Relaxed surfaces of TiCr2 (Fd-3m)

Miller indices refer to the conventional cell with roughly a = 6.8 Å. A slab's termination, or an adsorbate's site, needn't be the most stable one. Unless it was free, the lattice is the bulk crystal's, which may come from another functional.

A (100) slab (24 Cr and 12 Ti atoms), relaxed in r2SCAN:
36
Lattice="4.8245 0 0 0 9.6489 0 0 0 24.9342" pbc="T T F"
Cr 1.516 6.023 7.484
Cr 3.308 6.023 7.484
Ti 2.412 3.611 8.3
Ti 2.412 8.437 8.298
Cr 0 0.143 9.048
Cr 0 2.271 9.041
Cr 0 4.762 9.058
Cr 0 7.28 9.063
Ti 2.412 1.208 9.958
Ti 2.412 6.024 9.979
Cr 1.205 3.601 10.745
Cr 3.619 3.601 10.745
Cr 1.207 8.458 10.734
Cr 3.618 8.458 10.734
Ti 0 1.205 11.619
Ti 0 6.03 11.624
Cr 2.412 0 12.467
Cr 2.412 2.404 12.467
Cr 2.412 4.824 12.467
Cr 2.412 7.245 12.468
Ti 0 3.619 13.31
Ti 0 8.444 13.315
Cr 1.207 1.191 14.201
Cr 3.618 1.191 14.201
Cr 1.205 6.048 14.189
Cr 3.619 6.048 14.189
Ti 2.412 3.625 14.955
Ti 2.412 8.441 14.976
Cr 0 2.369 15.871
Cr 0 4.887 15.877
Cr 0 7.378 15.893
Cr 0 9.506 15.886
Ti 2.412 1.212 16.637
Ti 2.412 6.038 16.634
Cr 1.516 3.626 17.451
Cr 3.308 3.626 17.451

A (100) slab with Cl added as an adsorbate (1 Cl, 48 Cr and 24 Ti atoms), relaxed in r2SCAN with the first 40 atoms held:
73
Lattice="9.6489 0 0 0 9.6489 0 0 0 24.9342" pbc="T T F"
Cr 1.516 6.023 6.234
Cr 3.308 6.023 6.234
Cr 6.341 6.023 6.234
Cr 8.133 6.023 6.234
Ti 2.412 8.437 7.048
Ti 7.237 8.437 7.048
Ti 2.412 3.611 7.05
Ti 7.237 3.611 7.05
Cr 0 0.143 7.798
Cr 4.824 0.143 7.798
Cr 0 2.271 7.791
Cr 4.824 2.271 7.791
Cr 0 4.762 7.808
Cr 4.824 4.762 7.808
Cr 0 7.28 7.813
Cr 4.824 7.28 7.813
Ti 2.412 1.208 8.708
Ti 7.237 1.208 8.708
Ti 2.412 6.024 8.729
Ti 7.237 6.024 8.729
Cr 1.205 3.601 9.495
Cr 3.619 3.601 9.495
Cr 6.03 3.601 9.495
Cr 8.444 3.601 9.495
Cr 1.207 8.458 9.484
Cr 3.618 8.458 9.484
Cr 6.031 8.458 9.484
Cr 8.442 8.458 9.484
Ti 0 1.205 10.369
Ti 4.824 1.205 10.369
Ti 0 6.03 10.374
Ti 4.824 6.03 10.374
Cr 2.412 0 11.217
Cr 7.237 0 11.217
Cr 2.412 2.404 11.217
Cr 7.237 2.404 11.217
Cr 2.412 4.824 11.217
Cr 7.237 4.824 11.217
Cr 2.412 7.245 11.218
Cr 7.237 7.245 11.218
Ti 4.815 8.439 12.046
Ti 4.829 3.621 12.059
Ti 9.648 3.618 12.055
Ti 9.642 8.443 12.083
Cr 1.215 1.205 12.933
Cr 8.437 1.205 12.932
Cr 1.209 6.035 12.921
Cr 3.617 6.046 12.93
Cr 6.041 6.04 12.928
Cr 8.443 6.035 12.923
Cr 3.623 1.19 12.956
Cr 6.038 1.198 12.952
Ti 2.418 3.628 13.702
Ti 7.251 3.628 13.704
Ti 2.384 8.435 13.744
Ti 7.218 8.437 13.708
Cr 4.798 9.558 14.53
Cr 4.838 2.424 14.635
Cr 4.839 4.869 14.644
Cr 4.805 7.267 14.584
Cr 0.053 0.065 14.661
Cr 0.012 2.403 14.661
Cr 0.013 4.86 14.66
Cr 0.055 7.18 14.68
Ti 2.426 1.222 15.387
Ti 7.267 1.258 15.398
Ti 2.412 6.027 15.388
Ti 7.277 5.994 15.402
Cl 8.179 8.445 16.098
Cr 1.538 3.621 16.216
Cr 3.329 3.63 16.218
Cr 6.336 3.632 16.226
Cr 8.142 3.62 16.216

A (100) slab with Cl added as an adsorbate (1 Cl, 48 Cr and 24 Ti atoms), relaxed in r2SCAN with the first 40 atoms held:
73
Lattice="9.6489 0 0 0 9.6489 0 0 0 24.9342" pbc="T T F"
Cr 1.516 6.023 6.234
Cr 3.308 6.023 6.234
Cr 6.341 6.023 6.234
Cr 8.133 6.023 6.234
Ti 2.412 8.437 7.048
Ti 7.237 8.437 7.048
Ti 2.412 3.611 7.05
Ti 7.237 3.611 7.05
Cr 0 0.143 7.798
Cr 4.824 0.143 7.798
Cr 0 2.271 7.791
Cr 4.824 2.271 7.791
Cr 0 4.762 7.808
Cr 4.824 4.762 7.808
Cr 0 7.28 7.813
Cr 4.824 7.28 7.813
Ti 2.412 1.208 8.708
Ti 7.237 1.208 8.708
Ti 2.412 6.024 8.729
Ti 7.237 6.024 8.729
Cr 1.205 3.601 9.495
Cr 3.619 3.601 9.495
Cr 6.03 3.601 9.495
Cr 8.444 3.601 9.495
Cr 1.207 8.458 9.484
Cr 3.618 8.458 9.484
Cr 6.031 8.458 9.484
Cr 8.442 8.458 9.484
Ti 0 1.205 10.369
Ti 4.824 1.205 10.369
Ti 0 6.03 10.374
Ti 4.824 6.03 10.374
Cr 2.412 0 11.217
Cr 7.237 0 11.217
Cr 2.412 2.404 11.217
Cr 7.237 2.404 11.217
Cr 2.412 4.824 11.217
Cr 7.237 4.824 11.217
Cr 2.412 7.245 11.218
Cr 7.237 7.245 11.218
Ti 0 3.619 12.058
Ti 4.824 3.619 12.067
Ti 0 8.443 12.054
Ti 4.824 8.444 12.064
Cr 1.218 1.195 12.933
Cr 8.43 1.195 12.933
Cr 1.219 6.044 12.92
Cr 8.429 6.044 12.92
Cr 3.628 1.193 12.962
Cr 6.02 1.194 12.961
Cr 3.632 6.046 12.953
Cr 6.017 6.046 12.953
Ti 2.42 3.625 13.716
Ti 7.23 3.625 13.716
Ti 2.414 8.439 13.726
Ti 7.234 8.44 13.726
Cr 0 2.406 14.601
Cr 4.824 2.406 14.65
Cr 0 4.863 14.604
Cr -0.001 7.286 14.584
Cr 4.824 9.463 14.65
Cr 0 9.596 14.568
Cr 4.824 4.843 14.657
Cr 4.824 7.429 14.658
Ti 2.395 1.254 15.39
Ti 7.253 1.253 15.39
Ti 2.402 5.999 15.386
Ti 7.246 5.999 15.386
Cr 1.419 3.628 16.255
Cr 3.308 3.627 16.262
Cr 6.341 3.627 16.262
Cr 8.23 3.627 16.255
Cl 0.001 3.631 18.133

A (100) slab with OH added as an adsorbate (48 Cr, 1 H, 1 O and 24 Ti atoms), relaxed in r2SCAN with the first 40 atoms held:
74
Lattice="9.6489 0 0 0 9.6489 0 0 0 24.9342" pbc="T T F"
Cr 1.516 6.023 6.234
Cr 3.308 6.023 6.234
Cr 6.341 6.023 6.234
Cr 8.133 6.023 6.234
Ti 2.412 8.437 7.048
Ti 7.237 8.437 7.048
Ti 2.412 3.611 7.05
Ti 7.237 3.611 7.05
Cr 0 0.143 7.798
Cr 4.824 0.143 7.798
Cr 0 2.271 7.791
Cr 4.824 2.271 7.791
Cr 0 4.762 7.808
Cr 4.824 4.762 7.808
Cr 0 7.28 7.813
Cr 4.824 7.28 7.813
Ti 2.412 1.208 8.708
Ti 7.237 1.208 8.708
Ti 2.412 6.024 8.729
Ti 7.237 6.024 8.729
Cr 1.205 3.601 9.495
Cr 3.619 3.601 9.495
Cr 6.03 3.601 9.495
Cr 8.444 3.601 9.495
Cr 1.207 8.458 9.484
Cr 3.618 8.458 9.484
Cr 6.031 8.458 9.484
Cr 8.442 8.458 9.484
Ti 0 1.205 10.369
Ti 4.824 1.205 10.369
Ti 0 6.03 10.374
Ti 4.824 6.03 10.374
Cr 2.412 0 11.217
Cr 7.237 0 11.217
Cr 2.412 2.404 11.217
Cr 7.237 2.404 11.217
Cr 2.412 4.824 11.217
Cr 7.237 4.824 11.217
Cr 2.412 7.245 11.218
Cr 7.237 7.245 11.218
Ti 0 3.62 12.058
Ti 4.824 3.619 12.068
Ti 0 8.442 12.052
Ti 4.824 8.445 12.064
Cr 1.219 1.192 12.933
Cr 8.43 1.192 12.933
Cr 1.22 6.046 12.919
Cr 8.429 6.046 12.919
Cr 3.63 1.193 12.962
Cr 6.019 1.193 12.962
Cr 3.633 6.046 12.953
Cr 6.016 6.046 12.953
Ti 2.42 3.624 13.72
Ti 7.228 3.624 13.72
Ti 2.414 8.439 13.728
Ti 7.234 8.439 13.728
Cr 0 2.399 14.581
Cr 0 4.871 14.587
Cr 0 7.308 14.59
Cr 0 9.563 14.569
Cr 4.825 2.408 14.659
Cr 4.824 4.841 14.658
Cr 4.824 7.432 14.657
Cr 4.825 9.467 14.652
Ti 2.387 1.257 15.389
Ti 7.262 1.257 15.389
Ti 2.406 5.993 15.386
Ti 7.242 5.993 15.386
Cr 1.377 3.632 16.253
Cr 3.299 3.618 16.261
Cr 6.349 3.617 16.26
Cr 8.272 3.633 16.253
O 9.648 3.635 17.647
H 9.647 3.59 18.605

A (100) slab with OH added as an adsorbate (48 Cr, 1 H, 1 O and 24 Ti atoms), relaxed in r2SCAN with the first 40 atoms held:
74
Lattice="9.6489 0 0 0 9.6489 0 0 0 24.9342" pbc="T T F"
Cr 1.516 6.023 6.234
Cr 3.308 6.023 6.234
Cr 6.341 6.023 6.234
Cr 8.133 6.023 6.234
Ti 2.412 8.437 7.048
Ti 7.237 8.437 7.048
Ti 2.412 3.611 7.05
Ti 7.237 3.611 7.05
Cr 0 0.143 7.798
Cr 4.824 0.143 7.798
Cr 0 2.271 7.791
Cr 4.824 2.271 7.791
Cr 0 4.762 7.808
Cr 4.824 4.762 7.808
Cr 0 7.28 7.813
Cr 4.824 7.28 7.813
Ti 2.412 1.208 8.708
Ti 7.237 1.208 8.708
Ti 2.412 6.024 8.729
Ti 7.237 6.024 8.729
Cr 1.205 3.601 9.495
Cr 3.619 3.601 9.495
Cr 6.03 3.601 9.495
Cr 8.444 3.601 9.495
Cr 1.207 8.458 9.484
Cr 3.618 8.458 9.484
Cr 6.031 8.458 9.484
Cr 8.442 8.458 9.484
Ti 0 1.205 10.369
Ti 4.824 1.205 10.369
Ti 0 6.03 10.374
Ti 4.824 6.03 10.374
Cr 2.412 0 11.217
Cr 7.237 0 11.217
Cr 2.412 2.404 11.217
Cr 7.237 2.404 11.217
Cr 2.412 4.824 11.217
Cr 7.237 4.824 11.217
Cr 2.412 7.245 11.218
Cr 7.237 7.245 11.218
Ti 0.003 3.628 12.056
Ti 4.824 3.612 12.058
Ti 0.002 8.449 12.085
Ti 4.826 8.441 12.059
Cr 1.198 1.219 12.905
Cr 6.022 1.193 12.947
Cr 8.424 1.208 12.92
Cr 1.229 6.032 12.928
Cr 3.63 6.037 12.939
Cr 6.031 6.044 12.947
Cr 8.45 6.05 12.933
Cr 3.61 1.171 12.955
Ti 2.406 3.594 13.697
Ti 7.238 3.63 13.703
Ti 7.25 8.447 13.743
Ti 2.415 8.418 13.762
Cr 9.513 0.063 14.648
Cr 4.806 2.345 14.625
Cr 4.839 4.829 14.61
Cr 4.828 7.393 14.607
Cr 4.815 9.486 14.626
Cr 9.63 2.407 14.651
Cr 0.02 4.884 14.669
Cr 0.005 7.192 14.677
Ti 2.295 1.171 15.357
Ti 7.229 1.214 15.387
Ti 2.501 5.91 15.388
Ti 7.265 6.042 15.38
O 1.354 8.799 15.644
Cr 3.331 3.51 16.21
Cr 1.532 3.588 16.212
Cr 6.328 3.645 16.211
Cr 8.115 3.619 16.213
H 1.353 8.521 16.571

A (100) slab with OH added as an adsorbate (48 Cr, 1 H, 1 O and 24 Ti atoms), relaxed in r2SCAN with the first 40 atoms held:
74
Lattice="9.6489 0 0 0 9.6489 0 0 0 24.9342" pbc="T T F"
Cr 1.516 6.023 6.234
Cr 3.308 6.023 6.234
Cr 6.341 6.023 6.234
Cr 8.133 6.023 6.234
Ti 2.412 8.437 7.048
Ti 7.237 8.437 7.048
Ti 2.412 3.611 7.05
Ti 7.237 3.611 7.05
Cr 0 0.143 7.798
Cr 4.824 0.143 7.798
Cr 0 2.271 7.791
Cr 4.824 2.271 7.791
Cr 0 4.762 7.808
Cr 4.824 4.762 7.808
Cr 0 7.28 7.813
Cr 4.824 7.28 7.813
Ti 2.412 1.208 8.708
Ti 7.237 1.208 8.708
Ti 2.412 6.024 8.729
Ti 7.237 6.024 8.729
Cr 1.205 3.601 9.495
Cr 3.619 3.601 9.495
Cr 6.03 3.601 9.495
Cr 8.444 3.601 9.495
Cr 1.207 8.458 9.484
Cr 3.618 8.458 9.484
Cr 6.031 8.458 9.484
Cr 8.442 8.458 9.484
Ti 0 1.205 10.369
Ti 4.824 1.205 10.369
Ti 0 6.03 10.374
Ti 4.824 6.03 10.374
Cr 2.412 0 11.217
Cr 7.237 0 11.217
Cr 2.412 2.404 11.217
Cr 7.237 2.404 11.217
Cr 2.412 4.824 11.217
Cr 7.237 4.824 11.217
Cr 2.412 7.245 11.218
Cr 7.237 7.245 11.218
Ti 4.825 3.618 12.055
Ti 9.647 3.61 12.058
Ti 9.648 8.449 12.068
Ti 4.826 8.453 12.06
Cr 6.043 1.201 12.935
Cr 1.212 6.044 12.93
Cr 3.623 6.049 12.915
Cr 8.435 6.047 12.941
Cr 6.029 6.055 12.932
Cr 1.187 1.185 12.982
Cr 3.602 1.2 12.952
Cr 8.473 1.182 12.982
Ti 2.422 3.632 13.701
Ti 7.224 3.627 13.698
Ti 2.431 8.448 13.699
Ti 7.226 8.454 13.721
Cr 4.819 2.374 14.64
Cr 9.632 2.441 14.558
Cr 0.002 4.869 14.613
Cr 4.829 4.874 14.622
Cr 4.837 7.346 14.601
Cr 0.016 7.366 14.578
Cr 4.797 9.617 14.642
Cr 0.076 9.339 14.83
Ti 7.243 1.219 15.35
Ti 2.467 6.046 15.343
Ti 7.211 6.035 15.382
Ti 2.32 1.271 15.461
Cr 6.344 3.616 16.198
Cr 8.134 3.644 16.201
Cr 1.509 3.747 16.19
Cr 3.32 3.654 16.201
O 1.155 0.008 16.449
H 1.479 8.857 16.881
